Relaxed structures: R-3c RhF3(01-12) on C2/m MgV2O6(001)

2 cells of RhF3(01-12) on 3 of MgV2O6(001), with [2-201] along [1-30]; the film is strained by −2.0% and −4.5% in the plane and +1.4% along its normal. The learned potential PET-MAD placed the film on the substrate, for up to three pairs of terminations. DFT then relaxed up to 6 Å on each side of the interface, with the rest of the substrate held and the rest of the film rigid, and the same atoms of each slab alone.

The interface (84 F, 9 Mg, 54 O, 28 Rh and 18 V atoms), relaxed in r2SCAN+rVV10:
193
Lattice="5.2032 4.6212 0 -5.2032 4.6212 0 0 0 57.6" pbc="T T F"
O -3.468 5.671 6.975
O 0.001 5.671 6.975
O 3.47 5.671 6.975
V 0.003 1.285 7.622
V -1.731 5.907 7.622
V 1.738 5.907 7.622
O 0.004 2.837 8.1
O -1.73 7.458 8.1
O 1.739 7.458 8.1
O 0.003 0.369 9.022
O -1.731 4.99 9.022
O 1.737 4.99 9.022
Mg -3.472 3.938 9.785
Mg -0.003 3.938 9.785
Mg 3.466 3.938 9.785
O -1.733 2.803 10.489
O 1.736 2.803 10.489
O 0.001 7.424 10.489
O -3.467 4.976 11.527
O 0.001 4.976 11.527
O 3.47 4.976 11.527
V -1.733 1.974 11.933
V 1.736 1.974 11.933
V 0.002 6.595 11.933
O 0 2.224 12.478
O -1.734 6.846 12.478
O 1.734 6.846 12.478
O -1.734 3.664 13.227
O 1.734 3.664 13.227
O 0 8.285 13.227
V -3.469 3.927 13.76
V 0 3.927 13.76
V 3.469 3.927 13.76
O -3.469 5.557 14.156
O 0 5.557 14.156
O 3.469 5.557 14.156
O -3.469 3.097 15.218
O 0 3.097 15.218
O 3.469 3.097 15.218
Mg -1.734 1.963 15.891
Mg 1.734 1.963 15.891
Mg 0 6.584 15.891
O 0 0.829 16.565
O -1.734 5.45 16.565
O 1.734 5.45 16.565
O -1.734 2.989 17.626
O 1.734 2.989 17.626
O 0 7.611 17.626
V -1.734 4.62 18.022
V 1.734 4.62 18.022
V 0 9.241 18.022
O -3.469 4.883 18.556
O 0 4.883 18.556
O 3.469 4.883 18.556
O 0 1.701 19.304
O -1.734 6.322 19.304
O 1.734 6.322 19.304
V -1.741 1.985 19.814
V 0.007 6.575 19.836
V 1.73 1.927 19.902
O -1.71 3.599 20.239
O 1.732 3.537 20.317
O 0.005 8.188 20.275
O -3.516 5.682 21.325
O 0.099 5.711 21.26
O 3.387 5.77 21.255
Mg 4.975 4.646 21.944
Mg -1.493 4.592 21.997
Mg 1.769 4.628 22.103
O 3.413 3.493 22.708
O 0.129 3.441 22.807
O -2.982 3.56 22.925
O -0.612 1.058 23.623
O -1.044 5.638 23.668
O 1.75 5.811 23.871
V -1.886 6.997 24.011
V 0.11 2.429 24.144
O 1.696 1.727 24.211
V 2.163 7.312 24.314
O -1.528 2.832 25.273
F 1.027 8.281 25.399
F 0.856 3.779 25.457
O -1.498 7.664 25.524
F 0.3 1.435 26.498
F 2.889 5.22 26.535
F -2.257 5.204 26.553
F 0.362 6.112 26.589
Rh -1.385 2.191 27.19
Rh -3.961 4.485 27.246
Rh -1.35 6.822 27.246
Rh 1.213 4.478 27.251
F -3.057 2.905 27.918
F 2.112 2.858 27.882
F -0.482 3.774 27.907
F -0.457 8.419 27.934
F -1.159 1.412 29.019
F -3.773 5.298 29.024
F 1.476 5.291 29.038
F -1.164 5.976 29.072
F 0.763 2.883 30.179
F -1.841 3.787 30.182
F 3.365 3.784 30.175
F 0.763 7.498 30.185
Rh -0.945 2.182 30.837
Rh -3.545 4.489 30.838
Rh 1.663 4.491 30.84
Rh -0.945 6.796 30.844
F -0.04 0.582 31.505
F -0.04 5.203 31.505
F -2.649 6.093 31.502
F 2.554 6.093 31.502
F -0.744 2.974 32.645
F -3.304 3.699 32.64
F 1.899 3.699 32.64
F -0.744 7.595 32.645
F 1.189 1.472 33.782
F -1.411 5.207 33.782
F 3.792 5.207 33.782
F 1.189 6.093 33.782
Rh -0.505 2.182 34.449
Rh -3.108 4.491 34.45
Rh 2.095 4.491 34.45
Rh -0.505 6.803 34.449
F -2.2 2.893 35.116
F 3.003 2.893 35.116
F 0.394 3.783 35.113
F 0.394 8.404 35.113
F -0.261 1.388 36.252
F -2.904 5.284 36.256
F 2.299 5.284 36.256
F -0.261 6.01 36.252
F 1.631 2.896 37.393
F -0.971 3.783 37.393
F 4.232 3.783 37.393
F 1.631 7.517 37.393
Rh -0.065 2.181 38.06
Rh -2.666 4.492 38.06
Rh 2.538 4.492 38.06
Rh -0.065 6.802 38.06
F -4.361 5.203 38.727
F 0.843 5.203 38.727
F -1.767 6.093 38.724
F 3.436 6.093 38.724
F 0.139 2.974 39.867
F -2.421 3.699 39.862
F 2.782 3.699 39.862
F 0.139 7.595 39.867
F -0.529 0.585 41.004
F -0.529 5.207 41.004
F -3.132 6.093 41.004
F 2.072 6.093 41.004
Rh 0.377 2.182 41.671
Rh -2.226 4.491 41.672
Rh 2.977 4.491 41.672
Rh 0.377 6.803 41.671
F -1.318 2.893 42.338
F -3.927 3.783 42.335
F 1.276 3.783 42.335
F -1.318 7.514 42.338
F 0.621 1.388 43.474
F -2.022 5.284 43.478
F 3.181 5.284 43.478
F 0.621 6.01 43.474
F -2.689 2.896 44.615
F 2.514 2.896 44.615
F -0.089 3.783 44.615
F -0.089 8.404 44.615
Rh 0.817 2.182 45.287
Rh -1.786 4.489 45.281
Rh 3.417 4.489 45.281
Rh 0.817 6.803 45.287
F -0.886 1.471 45.943
F -3.485 5.198 45.942
F 1.718 5.198 45.942
F -0.886 6.092 45.943
F 1.029 2.993 47.085
F -1.568 3.713 47.074
F 3.635 3.713 47.074
F 1.029 7.615 47.085
F 0.346 0.641 48.235
F 0.346 5.263 48.235
F -2.257 6.156 48.235
F 2.946 6.156 48.235
Rh 1.242 2.26 48.912
Rh -1.352 4.567 48.91
Rh 3.851 4.567 48.91
Rh 1.242 6.881 48.912
F -0.432 2.997 49.613
F -3.042 3.849 49.638
F 2.161 3.849 49.638
F -0.432 7.619 49.613
F -1.089 5.313 50.612
F 4.114 5.313 50.612

The strained slab of R-3c RhF3(01-12) alone (84 F and 28 Rh atoms), relaxed in r2SCAN+rVV10:
112
Lattice="5.2032 4.6212 0 -5.2032 4.6212 0 0 0 38.4" pbc="T T F"
F 0.965 3.655 6.663
F 0.965 8.276 6.664
F 0.306 1.375 7.672
F -2.277 5.15 7.653
F 2.926 5.151 7.654
F 0.306 5.997 7.67
Rh -1.36 2.11 8.382
Rh -3.968 4.422 8.361
Rh 1.235 4.422 8.36
Rh -1.36 6.731 8.382
F -0.462 3.724 9.045
F -0.462 8.345 9.043
F -3.058 2.837 9.056
F 2.145 2.837 9.054
F -1.148 1.358 10.176
F -3.75 5.282 10.194
F 1.452 5.282 10.194
F -1.148 5.979 10.176
F 0.769 2.885 11.322
F -1.829 3.793 11.319
F 3.374 3.793 11.319
F 0.769 7.506 11.323
Rh -0.938 2.184 11.975
Rh -3.536 4.494 11.978
Rh 1.667 4.494 11.978
Rh -0.938 6.805 11.975
F -0.032 0.582 12.643
F -0.031 5.203 12.643
F -2.641 6.092 12.64
F 2.562 6.092 12.64
F -0.735 2.973 13.783
F -3.295 3.698 13.779
F 1.908 3.698 13.779
F -0.735 7.594 13.783
F 1.198 1.471 14.92
F -1.403 5.206 14.92
F 3.8 5.206 14.92
F 1.198 6.093 14.92
Rh -0.497 2.181 15.588
Rh -3.1 4.491 15.588
Rh 2.103 4.491 15.588
Rh -0.497 6.803 15.588
F -2.192 2.892 16.254
F 3.011 2.892 16.254
F 0.402 3.782 16.251
F 0.402 8.403 16.251
F -0.253 1.388 17.39
F -2.896 5.284 17.394
F 2.307 5.284 17.394
F -0.253 6.009 17.39
F 1.64 2.895 18.531
F -0.963 3.782 18.531
F 4.24 3.782 18.531
F 1.64 7.517 18.531
Rh -0.057 2.18 19.199
Rh -2.657 4.492 19.198
Rh 2.546 4.492 19.198
Rh -0.057 6.801 19.199
F -4.352 5.203 19.865
F 0.851 5.203 19.865
F -1.758 6.092 19.862
F 3.445 6.092 19.862
F 0.147 2.973 21.005
F -2.413 3.698 21.001
F 2.79 3.698 21.001
F 0.147 7.594 21.005
F -0.521 0.585 22.142
F -0.521 5.206 22.142
F -3.123 6.093 22.142
F 2.08 6.093 22.142
Rh 0.386 2.181 22.809
Rh -2.217 4.491 22.81
Rh 2.986 4.491 22.81
Rh 0.386 6.803 22.809
F -1.309 2.892 23.476
F -3.919 3.782 23.473
F 1.284 3.782 23.473
F -1.31 7.513 23.476
F 0.63 1.388 24.612
F -2.013 5.284 24.616
F 3.19 5.284 24.616
F 0.63 6.009 24.612
F -2.681 2.895 25.753
F 2.522 2.895 25.753
F -0.08 3.782 25.753
F -0.08 8.403 25.753
Rh 0.825 2.181 26.426
Rh -1.778 4.489 26.419
Rh 3.426 4.489 26.419
Rh 0.825 6.802 26.426
F -0.878 1.471 27.081
F -3.476 5.198 27.081
F 1.727 5.198 27.081
F -0.878 6.092 27.081
F 1.037 2.993 28.223
F -1.559 3.712 28.213
F 3.644 3.712 28.213
F 1.037 7.614 28.223
F 0.354 0.641 29.373
F 0.354 5.262 29.373
F -2.248 6.155 29.373
F 2.955 6.155 29.373
Rh -1.344 4.566 30.049
Rh 3.859 4.566 30.049
Rh 1.25 2.259 30.05
Rh 1.25 6.88 30.05
F -0.423 2.997 30.752
F -3.034 3.848 30.776
F 2.169 3.848 30.776
F -0.423 7.618 30.752
F -1.081 5.312 31.75
F 4.122 5.312 31.75
